Relaxed structures: I4/mmm Mn2Au(001) on Pm-3n Nb3Pt(100)

5 cells of Mn2Au(001) on 2 of Nb3Pt(100), with [120] along [011]; the film is strained by −1.3% and −1.3% in the plane and +1.4% along its normal. The learned potential PET-MAD placed the film on the substrate, for up to three pairs of terminations. DFT then relaxed up to 6 Å on each side of the interface, with the rest of the substrate held and the rest of the film rigid, and the same atoms of each slab alone.

The interface (15 Au, 30 Mn, 30 Nb and 10 Pt atoms), relaxed in r2SCAN+rVV10:
85
Lattice="5.1591 5.1591 0 -5.1591 5.1591 0 0 0 38.4" pbc="T T F"
Nb -3.895 5.174 7.2
Nb -1.265 5.176 7.202
Nb 1.264 5.174 7.2
Nb 3.894 5.176 7.202
Pt -2.59 2.593 7.252
Pt 2.569 2.593 7.252
Nb -0.007 2.59 8.202
Nb -0.007 7.749 8.202
Pt -0.002 0.004 9.684
Nb -2.585 3.88 9.679
Nb 2.574 3.88 9.679
Pt -0.002 5.163 9.684
Nb -2.584 6.453 9.679
Nb 2.575 6.453 9.679
Nb -0.004 2.582 10.864
Nb -0.004 7.741 10.864
Pt -2.58 2.58 12.211
Pt 2.579 2.579 12.211
Nb -3.869 5.159 12.211
Nb -1.29 5.159 12.211
Nb 1.29 5.159 12.211
Nb 3.869 5.159 12.211
Nb 0.007 2.559 13.438
Nb -0.008 7.759 13.455
Pt 0.026 5.149 14.638
Nb -2.588 3.878 14.794
Nb -2.591 6.447 14.844
Nb 2.626 6.455 14.758
Pt 0.014 10.298 14.821
Nb 2.613 3.834 14.904
Nb 0.048 2.533 16.026
Nb -0.082 7.715 16.081
Pt -1.342 5.174 17.055
Nb 1.35 5.165 17.137
Pt -2.57 2.587 17.193
Nb 3.878 5.15 17.55
Nb -3.94 5.007 17.564
Nb -2.626 7.651 17.806
Nb -0.183 3.041 18.456
Nb 0.235 7.119 18.567
Mn -1.732 5.282 19.692
Mn 1.685 4.561 19.837
Mn 2.758 7.212 19.808
Mn 0.451 1.009 19.906
Mn -0.798 8.871 19.882
Mn -2.664 7.461 21.04
Mn -3.684 4.168 21.075
Mn -0.482 3.304 21.207
Mn 0.443 6.427 21.218
Mn 3.594 5.434 21.364
Au -1.657 5.359 22.562
Au 0.554 1.22 22.655
Au 1.529 4.337 22.654
Au 2.535 7.46 22.667
Au -0.591 8.457 22.656
Mn -0.547 3.309 24.067
Mn -3.66 4.323 24.088
Mn 3.588 5.383 24.099
Mn 0.45 6.379 24.067
Mn -2.608 7.424 24.089
Mn 0.477 1.235 25.448
Mn 1.509 4.33 25.448
Mn -1.586 5.362 25.448
Mn 2.541 7.426 25.448
Mn -0.554 8.457 25.448
Au -0.554 3.298 26.895
Au -3.65 4.33 26.895
Au 3.573 5.362 26.895
Au 0.478 6.394 26.895
Au -2.618 7.426 26.895
Mn 0.477 1.235 28.341
Mn 1.509 4.33 28.341
Mn -1.586 5.362 28.341
Mn 2.541 7.426 28.341
Mn -0.554 8.457 28.341
Mn -0.554 3.298 29.735
Mn -3.65 4.33 29.735
Mn 3.573 5.362 29.735
Mn 0.478 6.394 29.735
Mn -2.618 7.426 29.735
Au 0.477 1.235 31.182
Au 1.509 4.33 31.182
Au -1.586 5.362 31.182
Au 2.541 7.426 31.182
Au -0.554 8.457 31.182

The strained slab of I4/mmm Mn2Au(001) alone (15 Au and 30 Mn atoms), relaxed in r2SCAN+rVV10:
45
Lattice="5.1591 5.1591 0 -5.1591 5.1591 0 0 0 25.6" pbc="T T F"
Mn 0.503 1.498 7.12
Mn 1.535 4.593 7.12
Mn -1.561 5.625 7.12
Mn 2.567 7.689 7.12
Mn -0.529 8.721 7.12
Mn -0.529 3.562 8.472
Mn -3.624 4.594 8.472
Mn 3.598 5.625 8.472
Mn 0.503 6.657 8.472
Mn -2.593 7.689 8.472
Au 0.503 1.498 9.952
Au 1.535 4.594 9.952
Au -1.561 5.625 9.952
Au 2.566 7.689 9.952
Au -0.529 8.721 9.952
Mn -0.529 3.562 11.39
Mn -3.624 4.594 11.39
Mn 3.598 5.625 11.39
Mn 0.503 6.657 11.39
Mn -2.593 7.689 11.39
Mn 0.503 1.498 12.774
Mn 1.535 4.594 12.774
Mn -1.561 5.625 12.774
Mn 2.566 7.689 12.774
Mn -0.529 8.721 12.774
Au -0.529 3.562 14.22
Au -3.624 4.594 14.22
Au 3.598 5.625 14.22
Au 0.503 6.657 14.22
Au -2.593 7.689 14.22
Mn 0.503 1.498 15.667
Mn 1.535 4.594 15.667
Mn -1.561 5.625 15.667
Mn 2.566 7.689 15.667
Mn -0.529 8.721 15.667
Mn -0.529 3.562 17.061
Mn -3.624 4.594 17.061
Mn 3.598 5.625 17.061
Mn 0.503 6.657 17.061
Mn -2.593 7.689 17.061
Au 0.503 1.498 18.508
Au 1.535 4.594 18.508
Au -1.561 5.625 18.508
Au 2.566 7.689 18.508
Au -0.529 8.721 18.508

The interface (15 Au, 30 Mn, 30 Nb and 10 Pt atoms), relaxed in r2SCAN+rVV10:
85
Lattice="5.1591 5.1591 0 -5.1591 5.1591 0 0 0 38.4" pbc="T T F"
Nb -0.014 2.563 6.877
Nb -0.014 7.723 6.877
Pt -0.004 5.148 7.975
Pt -0.004 10.307 7.975
Nb -2.583 3.851 8.079
Nb 2.576 3.851 8.079
Nb -2.588 6.466 8.085
Nb 2.571 6.466 8.085
Nb 0.001 2.571 9.303
Nb 0.001 7.73 9.303
Nb -3.867 5.154 10.541
Nb -1.287 5.157 10.545
Nb 1.292 5.154 10.541
Nb 3.872 5.157 10.545
Pt -2.576 2.578 10.598
Pt -2.576 7.737 10.598
Nb 0.005 2.58 11.893
Nb 0.005 7.739 11.893
Pt 0 0 13.142
Nb -2.579 3.869 13.142
Nb 2.579 3.869 13.142
Pt 0 5.159 13.142
Nb -2.579 6.449 13.142
Nb 2.579 6.449 13.142
Nb 0.04 7.756 14.442
Nb 0.038 2.601 14.534
Nb 1.35 5.164 15.633
Pt -2.512 2.635 15.729
Nb 3.92 5.223 15.664
Pt -2.531 7.718 15.692
Nb -3.816 5.222 15.79
Nb -1.227 5.155 15.766
Nb 0.109 7.793 16.998
Nb 0.093 2.644 17.302
Nb 2.93 3.976 18.031
Pt 0.187 5.199 18.204
Nb 2.491 6.482 18.16
Pt 0.041 0.121 18.306
Nb -2.612 3.933 18.335
Nb -2.309 6.553 18.328
Mn 0.143 7.867 19.787
Mn -1.288 2.032 20.124
Mn 1.743 3.565 20.145
Mn -0.928 4.837 20.347
Mn -3.858 5.92 20.344
Mn 4.242 4.787 21.231
Mn 1.343 5.953 21.298
Mn -2.903 3.749 21.475
Mn -1.855 6.991 21.485
Mn 0.225 2.814 21.801
Au 3.324 6.85 22.942
Au 0.211 7.967 22.882
Au 2.315 3.916 22.951
Au -0.807 4.943 23.01
Au -3.895 5.834 23.01
Mn 0.237 2.813 24.425
Mn -2.843 3.791 24.387
Mn 4.376 4.847 24.405
Mn 1.256 5.937 24.398
Mn -1.853 6.979 24.396
Mn 2.299 3.842 25.771
Mn -0.796 4.874 25.771
Mn -3.891 5.906 25.771
Mn 3.331 6.938 25.771
Mn 0.236 7.97 25.771
Au 0.236 2.811 27.217
Au -2.86 3.842 27.217
Au 4.363 4.874 27.217
Au 1.268 5.906 27.217
Au -1.828 6.938 27.217
Mn 2.299 3.842 28.664
Mn -0.796 4.874 28.664
Mn -3.891 5.906 28.664
Mn 3.331 6.938 28.664
Mn 0.236 7.97 28.664
Mn 0.236 2.811 30.058
Mn -2.86 3.842 30.058
Mn 4.363 4.874 30.058
Mn 1.268 5.906 30.058
Mn -1.828 6.938 30.058
Au 2.299 3.842 31.505
Au -0.796 4.874 31.505
Au -3.891 5.906 31.505
Au 3.331 6.938 31.505
Au 0.236 7.97 31.505
